Relaxed surfaces of IrMo5B4 (P4/m)

Miller indices refer to the conventional cell with roughly a = 6.0 Å, c = 3.2 Å. A slab's termination, or an adsorbate's site, needn't be the most stable one. Unless it was free, the lattice is the bulk crystal's, which may come from another functional.

A (211) slab (24 B, 6 Ir and 30 Mo atoms), relaxed in r2SCAN with the first 20 atoms held:
60
Lattice="6.7412 0 0 -3.0531 8.1851 0 0 0 26.1543" pbc="T T F"
Ir 3.688 3.89 11.378
Mo 5.364 1.837 12.066
B 2.723 7.694 12.072
B 0.159 5.551 12.196
Mo 1.081 0.77 12.399
Mo 1.2 3.467 12.439
Mo -2.091 6.258 12.36
B -1.051 4.175 12.602
B 3.127 2.032 12.727
Mo 0.485 7.888 12.733
Ir 2.162 5.835 13.421
B 4.25 1.454 14.116
Mo 3.838 3.782 14.11
B -1.367 7.496 14.24
Mo 6.177 0.018 14.404
Mo -0.446 2.715 14.443
Mo -0.327 5.412 14.483
B 4.164 6.12 14.646
Mo 2.012 1.648 14.777
B 1.6 3.977 14.771
Ir 0.083 0.02 7.581
B -0.94 3.862 8.065
Mo -1.44 6.126 8.132
B 3.252 1.703 8.187
B 2.178 0.33 8.3
Mo 1.032 5.084 8.299
Mo 1.078 2.402 8.402
B 3.048 6.216 8.426
Mo 1.302 7.75 8.502
Mo 3.507 3.999 8.734
Ir 5.246 1.991 8.906
B 4.218 5.75 10.085
Mo -2.964 8.127 10.09
B 1.701 3.632 10.187
Mo -0.55 4.258 10.331
Mo -0.476 7.013 10.321
Mo 2.821 1.505 10.438
B 0.557 2.216 10.568
B 4.641 0.038 10.728
Mo 1.992 5.911 10.677
Ir 0.623 7.747 15.484
B 2.713 3.427 16.109
Mo 2.325 5.743 16.13
B 0.105 1.267 16.266
Mo 4.587 1.964 16.368
Mo 4.78 4.659 16.524
Mo -1.87 7.386 16.489
B 2.643 8.043 16.64
B 0.111 5.921 16.763
Mo 0.49 3.549 16.943
Ir 2.149 1.512 17.828
Mo 0.852 7.721 18.113
B 1.224 5.436 18.185
B 5.258 3.158 18.334
Mo 3.044 3.939 18.274
Mo 6.338 1.078 18.4
Mo 3.296 6.566 18.547
B 4.161 1.832 18.624
Mo -1.005 5.597 18.666
B -1.463 7.857 18.761

A (201) slab (20 B, 5 Ir and 25 Mo atoms), relaxed in r2SCAN with the first 18 atoms held:
50
Lattice="5.929 0 0 0 8.736 0 0 0 24.2997" pbc="T T F"
Mo 1.038 2.203 10.325
Mo 1.962 6.595 10.299
B 2.276 4.279 10.442
B 0.638 8.613 10.478
B 5.291 3.167 11.644
B 3.653 7.501 11.681
Mo 4.891 0.841 11.798
Mo 3.967 5.185 11.824
Mo 2.965 2.7 12.15
Ir 0 7.068 12.15
Mo 1.962 0.215 12.476
Mo 1.038 4.559 12.502
B 2.276 6.635 12.619
B 0.638 2.233 12.655
B 5.291 5.523 13.822
B 3.653 1.121 13.858
Mo 4.891 3.197 13.975
Mo 3.967 7.541 14.001
B 5.228 7.256 7.381
B 3.709 2.88 7.453
Mo 4.793 4.99 7.604
Mo 4.114 0.571 7.675
Mo 2.965 6.898 7.796
Ir 0.01 2.587 7.925
B 0.705 6.391 7.854
B 2.264 2.027 8.068
Mo 2.06 4.373 8.129
Mo 0.947 8.675 8.174
B 3.638 5.198 9.541
B 5.282 0.799 9.562
Mo 3.952 2.839 9.725
Mo 4.877 7.183 9.67
Mo 2.961 0.368 9.932
Ir 0.017 4.639 9.875
Ir 5.912 0.761 14.425
Mo 2.968 5.032 14.367
Mo 1.977 2.561 14.575
Mo 1.052 6.953 14.629
B 0.648 4.601 14.738
B 2.291 0.201 14.759
Mo 4.982 5.461 16.126
Mo 3.869 1.027 16.17
B 3.665 3.373 16.231
Ir 5.919 2.813 16.374
B 5.224 7.744 16.446
Mo 2.964 7.238 16.504
Mo 1.815 4.829 16.625
Mo 1.136 0.409 16.696
B 2.22 2.52 16.846
B 0.701 6.88 16.919

A (121) slab (24 B, 6 Ir and 30 Mo atoms), relaxed in r2SCAN with the first 20 atoms held:
60
Lattice="6.7412 0 0 3.0531 8.1851 0 0 0 26.1907" pbc="T T F"
Mo 5.542 0.676 11.378
B 8.108 6.571 11.403
B 4.018 4.396 11.493
Mo 6.256 5.046 11.72
Ir 6.106 7.781 11.748
Mo 2.903 2.329 11.775
B 5.141 2.98 12.002
B 1.051 0.805 12.092
Mo 3.618 6.699 12.117
Mo 1.972 4.661 12.769
B 6.582 0.331 13.447
Mo 7.068 2.622 13.421
B 5.545 6.341 13.537
Ir 4.58 1.541 13.791
Mo 4.43 4.275 13.819
Mo 7.783 6.992 13.764
B 6.668 4.925 14.046
B 2.578 2.75 14.136
Mo 2.091 0.46 14.161
Mo 3.499 6.606 14.813
B 4.981 2.831 7.429
Mo 5.546 5.017 7.55
B 0.99 0.497 7.554
Ir 3.068 3.957 7.678
Mo 3.132 1.29 7.783
B 5.152 7.361 7.83
B 7.847 5.105 7.947
Mo 2.998 6.603 7.943
Mo 7.364 2.799 8.033
Mo 5.674 0.873 8.559
Mo 7.152 7.026 9.067
B 6.684 4.707 9.378
B 2.504 2.487 9.517
Mo 4.723 3.236 9.697
Mo 1.332 0.446 9.811
Ir 4.84 6.094 9.826
B 3.648 1.096 9.955
Mo 2.194 4.858 10.074
B 9.3 7.144 10.071
Mo 7.193 2.778 10.68
B 1.359 2.211 15.479
Mo 1.761 4.528 15.486
B 3.989 0.068 15.594
Mo 6.284 0.702 15.743
Ir 5.928 3.281 15.68
Mo 5.952 6.126 15.828
B 8.193 6.848 16.032
B 3.994 4.674 16.144
Mo 3.548 2.381 16.277
Mo 1.952 0.288 17.002
Mo 3.342 6.536 17.503
Mo 7.734 2.709 17.673
B 2.818 4.247 17.689
Mo 7.527 8.092 17.79
B 5.545 1.952 17.911
Ir 7.6 5.407 17.87
B 6.645 0.619 18.008
Mo 5.127 4.269 17.978
B 5.695 6.495 18.106
Mo 3.398 2.297 18.756

A (100) slab (12 B, 3 Ir and 15 Mo atoms), relaxed in r2SCAN with the first 15 atoms held:
30
Lattice="3.2079 0 0 0 5.929 0 0 0 31.7287" pbc="T T F"
Mo 1.604 3.967 12.181
B 0 2.276 12.581
Ir 0 0 13.219
B 0 3.653 13.857
Mo 1.604 1.962 14.257
Mo 1.604 4.891 15.181
B 0 0.638 15.495
Mo 0 2.965 16.184
B 0 5.291 16.872
Mo 1.604 1.038 17.186
Mo 1.604 3.967 18.11
B 0 2.276 18.51
Ir 0 0 19.148
B 0 3.653 19.787
Mo 1.604 1.962 20.186
Ir 0 5.886 7.467
B 0 3.747 8.014
Mo 1.604 2.005 8.309
Mo 1.604 4.898 9.281
B 0 0.707 9.547
Mo 0 2.962 10.235
B 0 5.297 10.957
Mo 1.604 1.037 11.257
Mo 1.604 4.942 21.105
B 0 0.665 21.507
Mo 0 3.009 22.08
B 0 5.305 22.857
Mo 1.604 1.035 23.239
Mo 1.604 3.922 23.926
B 0 2.373 24.256

A (111) slab (40 B, 10 Ir and 50 Mo atoms), relaxed in r2SCAN with the first 32 atoms held:
100
Lattice="6.7412 0 0 -3.0531 13.1323 0 0 0 27.3612" pbc="T T F"
B 3.127 0.239 11.837
B 1.6 6.805 11.837
Mo 1.2 1.692 12.01
Mo -0.327 8.259 12.01
B 5.69 2.314 12.385
B 0.159 3.748 12.428
B 4.164 8.88 12.385
B -1.367 10.314 12.428
Mo 4.65 4.369 12.804
Mo 3.124 10.936 12.804
B 2.723 5.823 12.977
B 1.197 12.389 12.977
Mo 6.295 0.354 13.681
Mo 3.838 1.472 13.696
Ir 2.162 3.637 13.681
Mo 0.485 5.802 13.665
Mo 4.769 6.92 13.681
Mo 2.311 8.038 13.696
Ir 0.635 10.203 13.681
Mo -1.041 12.368 13.665
B 1.6 1.451 14.384
B 0.074 8.017 14.384
Mo -0.327 2.905 14.558
Mo -1.854 9.471 14.558
B 4.164 3.526 14.933
B 2.637 10.092 14.933
B 5.374 4.96 14.976
B 3.848 11.527 14.976
Mo 3.124 5.582 15.351
Mo 1.597 12.148 15.351
B 2.723 0.469 15.524
B 1.197 7.035 15.524
B 2.053 0 7.559
B 3.169 1.352 7.562
Mo 0.999 1.905 7.903
Mo -0.634 8.53 7.941
B 5.742 3.353 7.981
B 4.221 9.934 8.05
Ir 5.173 1.263 8.387
Mo 0.987 4.517 8.544
Mo -0.46 11.043 8.491
Mo 3.434 3.353 8.632
Mo -2.844 12.286 8.609
Mo 5.256 5.542 8.694
Ir 3.667 7.838 8.7
Mo 2.013 10.044 8.673
B 3.034 5.642 9.051
B 1.62 12.195 9.156
Mo 1.199 6.978 9.442
Mo 2.825 0.462 9.601
B 0.541 1.105 9.893
B 1.67 2.562 9.941
B -1.018 7.661 9.876
B 0.202 9.12 9.898
Mo -0.592 3.096 10.264
Mo -2.057 9.749 10.293
B 2.717 11.248 10.409
B 4.205 4.599 10.463
Ir 2.186 8.918 11.013
Mo 5.335 0.31 11.075
Mo 1.963 4.611 11.076
Mo -0.47 5.691 11.098
Mo 0.507 11.136 11.102
Mo -1.981 12.269 11.117
Ir 3.652 2.516 11.186
Mo 3.834 6.808 11.166
Mo 4.778 1.571 16.244
Mo -1.037 7.033 16.195
Ir -0.856 11.324 16.175
Mo 0.514 0.398 16.287
Mo 2.29 2.704 16.259
Ir 0.61 4.922 16.348
Mo 3.266 8.149 16.263
Mo 0.834 9.229 16.285
B -1.408 9.241 16.898
B 0.08 2.592 16.952
Mo 4.854 4.091 17.068
Mo 3.388 10.744 17.097
B 1.127 11.279 17.421
B 2.595 4.721 17.463
B 3.815 6.18 17.485
B 2.255 12.735 17.469
Mo 3.024 0.246 17.76
Mo 1.598 6.863 17.919
B 1.177 1.645 18.205
B -0.238 8.198 18.31
Mo 0.784 3.797 18.688
Ir -0.87 6.002 18.661
Mo 4.282 8.299 18.667
Mo -0.637 10.487 18.729
Mo 5.641 1.554 18.752
Mo 1.81 9.323 18.817
Mo 3.257 2.797 18.87
Ir -2.376 12.577 18.974
B 5.316 3.906 19.311
Mo 3.431 5.31 19.42
B 3.795 10.487 19.38
Mo 1.797 11.935 19.459
B 3.797 0.708 19.802
B -0.372 12.488 19.799
